Relaxed point defects in Pd3ZnO6 (Cmmm)

Each is one defect in a periodic cell, named by the atoms that it adds and removes. Nearby atoms may have rearranged, and its site needn't be the most stable one. Unless it was free, the lattice is the bulk crystal's, which may come from another functional.

One Zn vacancy (O48Pd24Zn7, charge -2), loosely relaxed in r2SCAN:
79
Lattice="-7.1174 0 6.2234 -7.1174 0 -6.2234 0 -9.9048 0" pbc="T T T"
O -7.129 -6.435 -4.671
O -7.129 -3.47 -4.68
O -8.599 -8.646 -3.11
O -5.633 -8.646 -3.122
O -9.188 -6.205 -3.118
O -5.044 -6.203 -3.101
Zn -7.116 -4.953 -3.114
Pd -3.557 -4.954 -3.102
O -9.188 -3.703 -3.126
O -5.042 -3.702 -3.111
O -8.599 -1.26 -3.107
O -5.634 -1.26 -3.119
Pd -7.116 0 -3.102
Zn -10.671 -0.002 -2.958
O -3.556 -8.432 -1.558
O -10.674 -8.319 -1.64
Pd -12.447 -7.419 -1.553
Pd -8.901 -7.419 -1.553
Pd -5.331 -7.433 -1.558
Pd -1.781 -7.434 -1.556
O -7.101 -3.471 -1.557
Pd -12.445 -2.487 -1.557
Pd -8.901 -2.486 -1.555
Pd -5.329 -2.473 -1.561
O -10.673 -1.586 -1.633
O -3.555 -1.474 -1.553
O -7.102 -6.436 -1.548
O -5.641 -8.652 -0.004
O -1.471 -8.654 -0.004
O -12.749 -8.628 -0.004
O -8.598 -8.627 -0.004
O -12.16 -6.201 0.002
O -9.188 -6.199 0.001
O -5.034 -6.214 0.002
O -2.08 -6.214 0.002
Pd -10.674 -4.952 -0.003
Zn -7.103 -4.953 -0.003
Pd -3.556 -4.952 -0.002
Zn -0.006 -4.953 -0.002
O -12.16 -3.705 -0.007
O -9.187 -3.706 -0.006
O -5.034 -3.691 -0.006
O -2.079 -3.691 -0.008
O -12.749 -1.279 -0.001
O -8.599 -1.278 0
O -5.641 -1.254 -0.002
O -1.472 -1.255 0.001
Pd -14.21 -0.002 0.004
Pd -7.137 -0.001 0.009
Zn -3.558 -0.001 -0.002
O -3.557 -8.433 1.55
O -7.103 -3.471 1.543
Pd -12.448 -2.486 1.549
Pd -8.902 -2.486 1.549
O -10.675 -8.321 1.627
Pd -12.448 -7.42 1.552
Pd -8.905 -7.417 1.551
Pd -5.331 -7.432 1.557
Pd -1.784 -7.433 1.554
O -7.103 -6.436 1.552
Pd -5.335 -2.47 1.554
Pd -1.784 -2.474 1.554
O -10.675 -1.586 1.636
O -3.558 -1.475 1.553
Zn -10.671 -9.903 2.952
O -8.599 -8.646 3.1
O -5.634 -8.645 3.114
O -9.188 -6.204 3.124
O -5.043 -6.203 3.107
Zn -7.116 -4.953 3.11
Pd -3.556 -4.954 3.096
O -9.188 -3.702 3.113
O -5.042 -3.703 3.095
O -8.598 -1.259 3.104
O -5.634 -1.259 3.118
Pd -7.116 0 3.117
O -7.128 -6.436 4.676
O -7.127 -3.471 4.666
Pd -8.897 -2.472 4.662

One Pd vacancy (O48Pd23Zn8, charge -2), loosely relaxed in r2SCAN:
79
Lattice="-7.1174 0 6.2234 -7.1174 0 -6.2234 0 -9.9048 0" pbc="T T T"
O -7.119 -6.437 -4.682
O -7.119 -3.469 -4.681
O -8.601 -8.651 -3.13
O -5.636 -8.651 -3.131
O -9.194 -6.214 -3.112
O -5.046 -6.213 -3.111
Zn -7.119 -4.951 -3.123
Pd -3.56 -4.952 -3.112
O -9.185 -3.703 -3.107
O -5.052 -3.702 -3.107
O -8.603 -1.257 -3.117
O -5.634 -1.256 -3.117
Pd -7.119 -0.002 -3.13
Zn -3.56 0 -3.113
O -10.686 -8.422 -1.564
O -3.553 -8.421 -1.564
Pd -8.901 -7.435 -1.563
Pd -5.339 -7.436 -1.562
O -7.12 -6.443 -1.56
O -7.119 -3.461 -1.557
Pd -8.9 -2.472 -1.555
Pd -5.337 -2.472 -1.555
O -10.686 -1.484 -1.552
O -3.551 -1.484 -1.551
Pd -12.46 -7.438 -1.538
Pd -1.778 -7.438 -1.539
Pd -12.461 -2.465 -1.53
Pd -1.777 -2.465 -1.531
O -12.809 -8.639 -0.008
O -8.595 -8.645 -0.007
O -5.645 -8.645 -0.007
O -1.428 -8.639 -0.008
O -12.155 -6.209 -0.002
O -9.189 -6.213 -0.002
O -5.049 -6.213 -0.002
O -2.084 -6.21 -0.002
Pd -10.669 -4.952 -0.003
Zn -7.118 -4.952 -0.002
Pd -3.568 -4.952 0
Zn -0.001 -4.952 -0.002
O -12.154 -3.695 -0.002
O -9.188 -3.692 0
O -5.048 -3.692 -0.001
O -2.083 -3.696 -0.002
O -12.811 -1.266 0.004
O -8.594 -1.26 0.003
O -5.645 -1.259 0.003
O -1.428 -1.266 0.004
Zn -11.045 0 -0.002
Pd -7.12 0.001 0.005
Zn -3.193 0 -0.002
O -10.686 -8.42 1.548
O -3.552 -8.42 1.548
Pd -12.46 -7.44 1.527
Pd -1.777 -7.44 1.528
Pd -12.459 -2.467 1.535
Pd -1.779 -2.467 1.535
Pd -8.899 -7.434 1.553
Pd -5.339 -7.434 1.553
O -7.119 -6.443 1.554
O -7.119 -3.462 1.556
Pd -8.898 -2.468 1.559
Pd -5.339 -2.468 1.559
O -10.685 -1.482 1.559
O -3.553 -1.482 1.559
Pd -7.119 -9.902 3.136
O -8.602 -8.648 3.113
O -5.635 -8.649 3.113
O -9.186 -6.202 3.103
O -5.053 -6.202 3.104
Zn -7.119 -4.954 3.119
Pd -3.561 -4.952 3.111
O -9.193 -3.691 3.107
O -5.044 -3.69 3.107
O -8.601 -1.254 3.127
O -5.636 -1.253 3.127
Zn -3.559 0 3.11
O -7.119 -6.435 4.678
O -7.119 -3.468 4.678

One Pd vacancy (O48Pd23Zn8, charge -4), loosely relaxed in r2SCAN:
79
Lattice="-7.1174 0 6.2234 -7.1174 0 -6.2234 0 -9.9048 0" pbc="T T T"
O -7.26 -6.27 -4.667
O -7.114 -3.417 -4.674
Zn -3.724 -9.802 -3.151
Zn -10.672 -9.886 -3.112
Pd -7.086 -9.88 -3.078
O -8.551 -8.597 -3.131
O -9.239 -6.2 -3.083
Zn -6.946 -5.051 -3.146
Pd -3.588 -4.976 -3.079
O -9.205 -3.675 -3.121
O -5.042 -3.685 -3.118
O -5.634 -1.266 -3.113
O -8.613 -1.222 -3.118
O -5.582 -8.703 -3.031
O -5.092 -6.151 -3.027
O -10.665 -8.399 -1.595
Pd -8.895 -7.428 -1.56
Pd -5.338 -7.428 -1.578
O -7.113 -3.48 -1.574
Pd -12.455 -2.474 -1.552
Pd -8.895 -2.474 -1.557
Pd -5.337 -2.475 -1.563
O -3.562 -1.469 -1.568
O -3.546 -8.4 -1.531
Pd -12.456 -7.427 -1.541
O -7.128 -6.454 -1.525
O -10.679 -1.47 -1.542
O -12.7 -8.705 -0.093
O -12.213 -6.151 -0.089
Zn -3.558 -9.883 -0.007
Zn -10.845 -9.805 0.028
O -8.555 -8.655 -0.036
O -5.621 -8.664 0.003
O -1.434 -8.597 0.007
O -9.241 -6.259 0.01
O -5.054 -6.189 0.01
O -2.119 -6.2 -0.03
Zn -14.07 -5.052 0.032
Pd -10.706 -4.977 -0.042
Zn -7.122 -4.968 -0.005
Pd -3.573 -4.932 -0.001
O -12.157 -3.684 -0.003
O -9.18 -3.729 0.001
O -5.053 -3.685 -0.004
O -2.084 -3.679 -0.002
O -12.75 -1.264 0.003
O -8.588 -1.275 0.007
O -5.622 -1.264 0.002
O -1.491 -1.225 0.004
Pd -7.101 -0.017 -0.001
O -10.534 -8.584 1.547
O -3.558 -8.451 1.55
Pd -8.898 -7.498 1.551
Pd -5.338 -7.427 1.552
Pd -1.78 -7.357 1.553
O -7.118 -6.404 1.555
O -7.109 -3.466 1.553
Pd -12.454 -2.476 1.554
Pd -8.898 -2.495 1.555
Pd -5.337 -2.476 1.554
Pd -1.78 -2.457 1.553
O -10.679 -1.531 1.558
O -3.566 -1.483 1.554
O -8.556 -8.656 3.132
O -5.622 -8.666 3.094
O -9.241 -6.259 3.098
O -5.055 -6.19 3.102
Zn -7.116 -4.971 3.113
Pd -3.575 -4.932 3.104
O -9.184 -3.725 3.105
O -5.053 -3.685 3.106
O -8.591 -1.272 3.108
O -5.621 -1.265 3.111
Pd -7.102 -0.019 3.106
O -7.129 -6.455 4.636
Pd -8.896 -7.428 4.663
O -7.112 -3.481 4.676
Pd -8.895 -2.474 4.666
Pd -7.087 -9.878 6.183

One Pd vacancy (O48Pd23Zn8, charge -1, atomic moments summing to 0.9 μB), loosely relaxed in r2SCAN:
79
Lattice="-7.1174 0 6.2234 -7.1174 0 -6.2234 0 -9.9048 0" pbc="T T T"
O -7.119 -6.435 -4.675
O -7.119 -3.473 -4.673
O -8.602 -8.651 -3.124
O -5.635 -8.652 -3.124
O -9.198 -6.219 -3.117
O -5.041 -6.218 -3.117
Zn -7.119 -4.952 -3.117
Pd -3.56 -4.952 -3.114
O -9.192 -3.696 -3.112
O -5.046 -3.695 -3.112
O -8.603 -1.256 -3.111
O -5.635 -1.256 -3.111
Pd -7.119 -0.002 -3.119
Zn -3.56 0 -3.112
O -10.692 -8.426 -1.556
O -3.546 -8.426 -1.556
Pd -8.902 -7.434 -1.561
Pd -5.336 -7.434 -1.56
O -7.119 -6.444 -1.56
O -7.119 -3.46 -1.558
Pd -8.902 -2.472 -1.554
Pd -5.337 -2.472 -1.554
Pd -12.471 -7.44 -1.54
Pd -1.768 -7.44 -1.54
Pd -12.47 -2.463 -1.533
Pd -1.768 -2.463 -1.533
O -10.692 -1.48 -1.545
O -3.546 -1.48 -1.545
O -12.832 -8.639 -0.007
O -8.594 -8.642 -0.006
O -5.645 -8.642 -0.006
O -1.406 -8.639 -0.007
O -12.161 -6.21 -0.001
O -9.192 -6.211 -0.002
O -5.046 -6.211 -0.002
O -2.077 -6.21 -0.001
Pd -10.675 -4.952 -0.002
Zn -7.118 -4.952 0
Pd -3.562 -4.952 -0.002
Zn -0.001 -4.952 -0.001
O -12.161 -3.694 -0.002
O -9.191 -3.694 -0.001
O -5.045 -3.693 -0.001
O -2.076 -3.694 -0.002
O -12.833 -1.266 0.005
O -8.594 -1.263 0.005
O -5.645 -1.263 0.005
O -1.406 -1.266 0.004
Zn -11.025 0 -0.002
Pd -7.12 0 -0.01
Zn -3.214 0 -0.002
O -10.693 -8.426 1.543
O -3.545 -8.426 1.543
Pd -12.47 -7.441 1.53
Pd -1.768 -7.441 1.53
Pd -12.47 -2.466 1.538
Pd -1.767 -2.465 1.537
Pd -8.903 -7.431 1.551
Pd -5.335 -7.432 1.551
O -7.119 -6.445 1.556
O -7.119 -3.46 1.559
Pd -8.903 -2.472 1.558
Pd -5.335 -2.471 1.558
O -10.693 -1.477 1.553
O -3.545 -1.478 1.553
Pd -7.119 -9.902 3.102
O -8.602 -8.648 3.108
O -5.635 -8.649 3.108
O -9.192 -6.209 3.11
O -5.046 -6.209 3.11
Zn -7.119 -4.953 3.115
Pd -3.56 -4.952 3.109
O -9.197 -3.687 3.115
O -5.04 -3.686 3.115
O -8.602 -1.253 3.121
O -5.636 -1.253 3.122
Zn -3.56 0 3.111
O -7.119 -6.431 4.671
O -7.119 -3.47 4.673

One Pd vacancy (O48Pd23Zn8, charge -3, atomic moments summing to 0.9 μB), loosely relaxed in r2SCAN:
79
Lattice="-7.1174 0 6.2234 -7.1174 0 -6.2234 0 -9.9048 0" pbc="T T T"
Pd -8.888 -7.365 -4.671
O -7.24 -6.283 -4.665
O -7.114 -3.422 -4.674
Zn -3.709 -9.817 -3.152
Zn -10.671 -9.887 -3.115
Pd -7.091 -9.885 -3.078
O -8.557 -8.602 -3.127
O -9.231 -6.201 -3.089
Zn -6.97 -5.03 -3.148
Pd -3.585 -4.975 -3.073
O -9.205 -3.676 -3.124
O -5.044 -3.686 -3.119
O -5.637 -1.271 -3.112
O -8.613 -1.224 -3.118
O -5.583 -8.729 -3.002
O -5.086 -6.138 -3.008
O -10.664 -8.401 -1.588
Pd -8.897 -7.426 -1.56
Pd -5.337 -7.427 -1.586
O -7.115 -3.478 -1.574
Pd -12.454 -2.475 -1.555
Pd -8.898 -2.476 -1.558
Pd -5.337 -2.477 -1.56
O -3.562 -1.472 -1.567
O -3.546 -8.399 -1.537
Pd -12.454 -7.426 -1.537
O -7.128 -6.454 -1.532
O -10.678 -1.47 -1.543
O -12.707 -8.718 -0.119
O -12.21 -6.124 -0.121
Zn -3.558 -9.887 -0.007
Zn -10.822 -9.826 0.03
O -8.562 -8.654 -0.032
O -5.627 -8.657 -0.003
O -1.441 -8.604 0.002
O -9.235 -6.253 0.009
O -5.051 -6.195 0.006
O -2.111 -6.2 -0.025
Zn -14.085 -5.036 0.033
Pd -10.7 -4.971 -0.038
Zn -7.122 -4.967 -0.004
Pd -3.571 -4.936 0.003
O -12.155 -3.679 -0.002
O -9.179 -3.727 0.003
O -5.053 -3.688 -0.003
O -2.084 -3.68 -0.001
O -12.749 -1.265 0.002
O -8.588 -1.273 0.005
O -5.624 -1.262 0.001
O -1.488 -1.23 0.002
Pd -7.105 -0.013 0.003
O -10.552 -8.571 1.545
O -3.557 -8.444 1.548
Pd -8.903 -7.491 1.553
Pd -5.339 -7.429 1.551
O -7.119 -6.41 1.557
O -7.111 -3.466 1.553
Pd -12.456 -2.474 1.554
Pd -8.894 -2.487 1.555
Pd -5.34 -2.473 1.554
Pd -1.778 -2.459 1.552
O -10.678 -1.529 1.558
O -3.565 -1.486 1.554
O -8.564 -8.655 3.131
O -5.624 -8.66 3.098
O -9.234 -6.252 3.101
O -5.049 -6.197 3.104
Zn -7.117 -4.968 3.113
Pd -3.571 -4.936 3.108
O -9.188 -3.72 3.103
O -5.052 -3.688 3.105
O -8.591 -1.271 3.11
O -5.622 -1.262 3.112
Pd -7.104 -0.014 3.104
O -7.129 -6.457 4.641
Pd -8.897 -7.427 4.664
O -7.114 -3.477 4.674
Pd -8.898 -2.476 4.665
Pd -7.09 -9.881 6.182

One O vacancy (O47Pd24Zn8, charge +2), loosely relaxed in r2SCAN:
79
Lattice="-7.1174 0 6.2234 -7.1174 0 -6.2234 0 -9.9048 0" pbc="T T T"
O -7.116 -3.555 -4.673
Pd -5.342 -2.501 -4.67
O -9.198 -6.249 -3.182
O -5.042 -6.244 -3.178
O -8.635 -8.69 -3.095
O -5.605 -8.685 -3.098
Pd -10.662 -4.96 -3.117
Pd -3.574 -4.959 -3.117
O -9.171 -3.709 -3.091
O -5.061 -3.705 -3.092
O -8.598 -1.273 -3.117
O -5.636 -1.27 -3.115
Zn -10.683 -0.041 -3.096
Pd -7.118 -0.012 -3.111
Zn -3.556 -0.041 -3.097
Zn -7.111 -4.75 -2.973
O -10.678 -8.402 -1.564
O -3.563 -8.403 -1.565
Pd -8.899 -7.412 -1.577
Pd -5.342 -7.411 -1.577
O -7.12 -6.39 -1.643
O -10.675 -1.487 -1.554
O -3.556 -1.488 -1.555
Pd -12.459 -7.413 -1.545
Pd -1.784 -7.414 -1.543
O -7.115 -3.402 -1.479
Pd -8.904 -2.459 -1.54
Pd -5.326 -2.459 -1.539
Pd -7.118 -9.889 0
O -12.719 -8.689 -0.03
O -1.521 -8.693 -0.032
O -8.59 -8.623 -0.023
O -5.648 -8.622 -0.022
O -9.18 -6.192 -0.007
O -5.059 -6.19 -0.008
Pd -10.69 -4.96 0.004
Pd -3.545 -4.961 0.002
Zn -7.119 -4.937 0.017
O -12.18 -3.708 -0.03
O -9.216 -3.69 -0.002
O -5.016 -3.687 0.001
O -2.052 -3.712 -0.031
O -12.755 -1.271 0.004
O -1.478 -1.275 0.006
O -8.614 -1.237 0.015
O -5.62 -1.234 0.012
Zn -10.669 -0.036 -0.025
Zn -3.562 -0.04 -0.025
Pd -0.001 -0.011 -0.001
O -2.083 -6.252 0.065
O -12.159 -6.245 0.061
O -10.617 -8.484 1.547
O -3.621 -8.489 1.547
Pd -12.349 -7.519 1.551
Pd -1.889 -7.528 1.552
Pd -8.879 -7.416 1.552
Pd -5.355 -7.412 1.552
O -7.118 -6.427 1.556
O -7.118 -3.454 1.55
Pd -8.91 -2.477 1.555
Pd -5.331 -2.471 1.554
Pd -1.775 -2.506 1.553
O -10.695 -1.506 1.556
O -3.54 -1.51 1.556
Pd -7.118 -9.89 3.114
O -8.591 -8.624 3.119
O -5.647 -8.623 3.118
O -9.18 -6.192 3.117
O -5.058 -6.19 3.118
Zn -7.12 -4.94 3.086
O -9.215 -3.693 3.103
O -5.016 -3.689 3.1
O -8.615 -1.237 3.1
O -5.619 -1.234 3.102
O -7.115 -3.405 4.576
Pd -8.904 -2.463 4.648
Pd -5.326 -2.461 4.647
O -7.12 -6.393 4.753
Zn -7.102 -4.753 6.077

One O vacancy (O47Pd24Zn8, charge -2), loosely relaxed in r2SCAN:
79
Lattice="-7.1174 0 6.2234 -7.1174 0 -6.2234 0 -9.9048 0" pbc="T T T"
Pd -5.446 -7.547 -4.743
O -7.165 -6.436 -4.655
O -7.086 -3.436 -4.676
Pd -8.85 -2.46 -4.683
Pd -7.12 -9.901 -3.093
Zn -3.594 -9.882 -3.113
O -8.642 -8.672 -3.122
O -5.67 -8.625 -3.092
O -9.265 -6.236 -3.112
Zn -7.04 -4.986 -3.116
Pd -3.578 -4.932 -3.074
O -9.158 -3.721 -3.147
O -5.033 -3.651 -3.133
O -8.566 -1.284 -3.105
O -5.597 -1.216 -3.107
O -5.094 -6.117 -3.012
Pd -8.972 -7.476 -1.555
Pd -5.377 -7.399 -1.55
Pd -1.807 -7.421 -1.558
O -7.081 -3.488 -1.556
Pd -8.866 -2.527 -1.57
Pd -5.311 -2.455 -1.562
O -10.624 -1.519 -1.588
O -10.753 -8.53 -1.501
O -3.587 -8.411 -1.544
O -7.183 -6.454 -1.546
Pd -12.426 -2.423 -1.548
O -3.522 -1.462 -1.543
Zn -3.563 -9.888 -0.004
Pd -14.058 -9.69 0.002
O -8.616 -8.697 -0.002
O -5.662 -8.651 -0.011
O -1.428 -8.609 -0.002
O -12.241 -6.289 0.004
O -9.276 -6.275 0.002
O -5.074 -6.172 -0.001
O -2.096 -6.197 0
Pd -10.73 -5.001 0
Zn -7.136 -4.98 -0.002
Zn -0.006 -4.965 0
Pd -3.559 -4.928 -0.002
O -9.197 -3.761 -0.005
O -12.154 -3.665 -0.003
O -5.023 -3.668 -0.008
O -2.043 -3.688 -0.004
O -8.58 -1.306 0.004
O -5.607 -1.247 0
O -1.324 -1.224 -0.006
O -12.604 -1.081 -0.001
Zn -10.497 -0.085 -0.006
Pd -7.113 -0.023 -0.001
O -10.753 -8.532 1.493
O -3.589 -8.41 1.534
Pd -5.378 -7.403 1.542
O -7.183 -6.456 1.546
Pd -12.426 -2.421 1.543
O -3.523 -1.461 1.534
Pd -8.971 -7.477 1.554
Pd -1.808 -7.421 1.554
O -7.081 -3.492 1.554
Pd -8.868 -2.528 1.564
Pd -5.312 -2.457 1.553
O -10.623 -1.518 1.579
O -5.091 -6.131 3.018
Pd -7.119 -9.902 3.095
Zn -3.608 -9.883 3.103
O -8.638 -8.67 3.117
O -5.669 -8.627 3.087
O -9.264 -6.237 3.111
Zn -7.025 -4.991 3.113
Pd -3.579 -4.931 3.073
O -9.16 -3.726 3.131
O -5.03 -3.652 3.12
O -8.567 -1.285 3.102
O -5.6 -1.219 3.107
Pd -5.445 -7.54 4.741
O -7.164 -6.431 4.661
O -7.085 -3.439 4.668
Pd -8.852 -2.465 4.675

One interstitial Zn atom (O48Pd24Zn9, charge +2), loosely relaxed in r2SCAN:
81
Lattice="-7.1174 0 6.2234 -7.1174 0 -6.2234 0 -9.9048 0" pbc="T T T"
Pd -5.346 -7.429 -4.668
O -7.121 -6.44 -4.668
O -7.119 -3.464 -4.665
Pd -8.897 -2.498 -4.658
Pd -5.344 -2.474 -4.656
O -8.66 -8.639 -3.125
O -5.73 -8.614 -3.075
O -9.206 -6.2 -3.121
O -5.059 -6.174 -3.137
Zn -7.159 -4.952 -3.136
Pd -3.553 -4.951 -3.108
O -9.206 -3.706 -3.115
O -5.058 -3.728 -3.131
O -8.66 -1.266 -3.107
O -5.73 -1.292 -3.056
Pd -7.21 0 -3.129
O -10.688 -8.406 -1.567
O -3.584 -8.368 -1.575
Pd -8.924 -7.416 -1.564
Pd -5.394 -7.318 -1.564
O -7.159 -6.39 -1.558
O -7.159 -3.514 -1.556
Pd -5.395 -2.587 -1.55
Pd -12.456 -2.478 -1.551
Pd -8.924 -2.487 -1.551
Zn -4.908 0 -1.553
O -10.689 -1.499 -1.549
O -3.584 -1.536 -1.54
O -5.73 -8.613 -0.059
Zn -10.726 -9.904 -0.033
Pd -7.211 -9.904 0.021
O -12.723 -8.649 -0.007
O -8.661 -8.638 -0.008
O -1.443 -8.636 -0.007
O -12.17 -6.211 0.009
O -9.206 -6.198 0
O -5.058 -6.176 0.016
O -2.059 -6.195 -0.009
Pd -10.692 -4.951 0.014
Zn -7.159 -4.952 0.022
Pd -3.553 -4.952 -0.004
Zn -0.004 -4.952 0.001
O -12.169 -3.691 0.014
O -9.206 -3.704 0.006
O -5.059 -3.73 0.022
O -2.056 -3.711 -0.004
O -12.723 -1.253 0.01
O -8.661 -1.264 0.01
O -5.732 -1.291 -0.039
O -1.44 -1.271 0.013
Pd -14.192 0.001 0.004
Zn -3.106 -0.007 0.229
O -10.674 -8.401 1.547
O -3.556 -8.404 1.543
Pd -8.897 -7.406 1.544
Pd -5.344 -7.43 1.542
Pd -1.78 -7.409 1.552
O -7.119 -6.44 1.551
O -7.121 -3.464 1.554
Pd -8.899 -2.495 1.557
Pd -5.344 -2.477 1.554
O -10.674 -1.5 1.566
O -3.556 -1.503 1.562
Zn -10.228 -9.896 2.881
O -5.605 -8.651 3.099
O -8.558 -8.633 3.096
O -9.174 -6.193 3.113
O -5.052 -6.213 3.095
Zn -7.121 -4.952 3.108
Pd -3.575 -4.952 3.096
O -9.176 -3.708 3.118
O -5.053 -3.693 3.101
O -8.562 -1.267 3.115
O -5.607 -1.255 3.115
Pd -7.075 0.001 3.114
Zn -3.611 -0.001 3.141
Pd -8.88 -7.408 4.66
Pd -5.337 -7.425 4.661
O -7.114 -6.438 4.665
O -7.115 -3.465 4.668
Pd -8.881 -2.496 4.672

One interstitial Zn atom (O48Pd24Zn9, charge -2), loosely relaxed in r2SCAN:
81
Lattice="-7.1174 0 6.2234 -7.1174 0 -6.2234 0 -9.9048 0" pbc="T T T"
Pd -7.104 -9.887 -6.199
Zn -7.115 -4.96 -6.222
O -7.116 -6.449 -4.665
O -7.12 -3.474 -4.682
Pd -8.887 -7.452 -4.65
Pd -8.896 -2.478 -4.627
O -5.668 -1.22 -3.278
Pd -7.133 -9.883 -3.158
O -5.031 -3.708 -3.219
Zn -10.677 -9.899 -3.106
O -8.624 -8.654 -3.08
O -5.635 -8.652 -3.12
O -9.178 -6.215 -3.103
O -5.054 -6.248 -3.142
Pd -10.674 -4.983 -3.083
Zn -7.106 -4.951 -3.124
O -9.207 -3.721 -3.09
O -8.608 -1.247 -3.099
O -3.561 -8.425 -1.556
Pd -12.455 -7.424 -1.55
Pd -8.894 -7.421 -1.551
Pd -5.341 -7.444 -1.553
Pd -1.778 -7.446 -1.553
O -7.109 -6.428 -1.554
O -7.187 -3.476 -1.566
Zn -3.592 -3.474 -1.557
Pd -12.425 -2.487 -1.566
Pd -8.928 -2.481 -1.566
Pd -5.59 -2.273 -1.566
O -10.677 -1.455 -1.567
O -3.583 -1.395 -1.565
O -10.674 -8.402 -1.544
Zn -10.675 -9.904 -0.011
Pd -7.136 -9.884 0.041
O -12.731 -8.653 -0.023
O -5.635 -8.657 0.018
O -1.488 -8.659 0.013
O -8.622 -8.649 -0.022
O -5.055 -6.253 0.033
O -2.063 -6.253 0.031
O -12.175 -6.206 0.001
O -9.17 -6.204 0.004
Pd -10.673 -4.978 -0.038
Zn -7.116 -4.953 0.003
O -12.146 -3.73 -0.05
O -9.201 -3.724 -0.044
O -12.744 -1.246 -0.038
O -8.612 -1.244 -0.03
Zn -3.563 0 0.016
O -5.023 -3.703 0.08
O -2.095 -3.703 0.069
O -5.678 -1.225 0.142
O -1.446 -1.23 0.109
Pd -3.559 -5.045 0.224
Pd -12.462 -7.448 1.541
Pd -8.889 -7.447 1.545
Pd -12.457 -2.481 1.482
Pd -8.894 -2.478 1.493
O -10.676 -1.49 1.511
O -10.675 -8.438 1.551
O -3.559 -8.439 1.571
Pd -5.348 -7.453 1.576
O -7.117 -6.448 1.562
O -7.115 -3.473 1.551
Pd -5.339 -2.48 1.607
O -3.558 -1.484 1.578
Pd -10.676 -5.039 2.881
O -9.203 -3.706 3.017
O -8.574 -1.221 2.974
Pd -7.106 -9.885 3.079
O -8.602 -8.652 3.105
O -5.612 -8.657 3.144
O -9.179 -6.246 3.087
O -5.053 -6.216 3.123
Zn -7.121 -4.958 3.103
O -5.025 -3.727 3.138
O -5.63 -1.248 3.132
Zn -10.688 -0.007 3.085
O -7.125 -6.436 4.67
O -7.047 -3.494 4.659
Pd -8.673 -2.318 4.656

One interstitial Zn atom (O48Pd24Zn9, charge -1, atomic moments summing to 0.9 μB), loosely relaxed in r2SCAN:
81
Lattice="-7.1174 0 6.2234 -7.1174 0 -6.2234 0 -9.9048 0" pbc="T T T"
Pd -8.855 -7.432 -4.668
O -7.069 -6.465 -4.673
O -7.125 -3.501 -4.711
O -5.738 -1.226 -3.438
Pd -7.183 -9.854 -3.275
O -5.021 -3.793 -3.239
O -8.667 -1.216 -3.163
O -5.647 -8.654 -3.126
O -8.623 -8.61 -3.094
O -5 -6.269 -3.135
O -9.11 -6.185 -3.133
Pd -10.626 -4.995 -3.091
Zn -7.026 -4.851 -3.097
O -9.19 -3.682 -3.1
O -10.627 -8.419 -1.556
O -3.549 -8.361 -1.557
Pd -12.409 -7.488 -1.556
Pd -8.86 -7.379 -1.556
Pd -5.331 -7.433 -1.556
O -7.076 -6.366 -1.556
O -7.165 -3.292 -1.564
Zn -4.139 -3.2 -1.566
Pd -12.441 -2.555 -1.562
Pd -8.947 -2.437 -1.563
Pd -5.838 -1.617 -1.561
O -10.725 -1.454 -1.56
O -3.777 -1.162 -1.559
Zn -3.515 -9.854 0.029
O -12.721 -8.711 -0.011
O -5.649 -8.654 0.01
O -1.479 -8.677 -0.002
O -8.618 -8.605 -0.023
O -12.099 -6.271 -0.013
O -5.001 -6.268 0.025
O -9.109 -6.184 0.026
O -1.987 -6.231 -0.012
Zn -14.18 -5.022 -0.011
Pd -10.627 -4.995 -0.019
Zn -7.023 -4.856 -0.024
O -12.13 -3.795 -0.049
O -9.19 -3.683 -0.031
O -2.055 -3.738 0.024
O -12.779 -1.319 -0.042
O -1.505 -1.273 -0.01
O -8.668 -1.214 0.042
Zn -10.684 -0.029 -0.007
Pd -3.511 -5.046 0.109
O -5.02 -3.79 0.107
Pd -7.185 -9.854 0.16
O -5.745 -1.231 0.316
Pd -12.429 -7.473 1.543
Pd -12.463 -2.555 1.47
Pd -8.906 -2.49 1.547
Pd -1.791 -2.489 1.55
O -10.689 -1.545 1.544
O -10.646 -8.443 1.552
O -3.53 -8.442 1.558
Pd -5.31 -7.473 1.569
Pd -8.856 -7.432 1.557
O -7.068 -6.469 1.563
O -7.124 -3.502 1.581
Pd -5.346 -2.556 1.628
O -3.572 -1.542 1.559
Pd -10.628 -5.048 2.994
Zn -10.639 -9.854 3.078
O -8.595 -8.675 3.107
O -5.602 -8.713 3.117
O -4.979 -6.273 3.127
O -9.104 -6.23 3.128
Zn -7.066 -5.023 3.111
O -5.01 -3.795 3.141
O -9.171 -3.74 3.067
O -8.621 -1.274 3.113
O -5.663 -1.322 3.145
Pd -7.12 -0.038 3.135
Zn -3.565 -0.027 3.113
Pd -8.86 -7.454 4.667
O -7.063 -6.527 4.667
O -7.022 -3.629 4.658
Pd -8.831 -2.51 4.661
Pd -7.12 -0.038 6.2
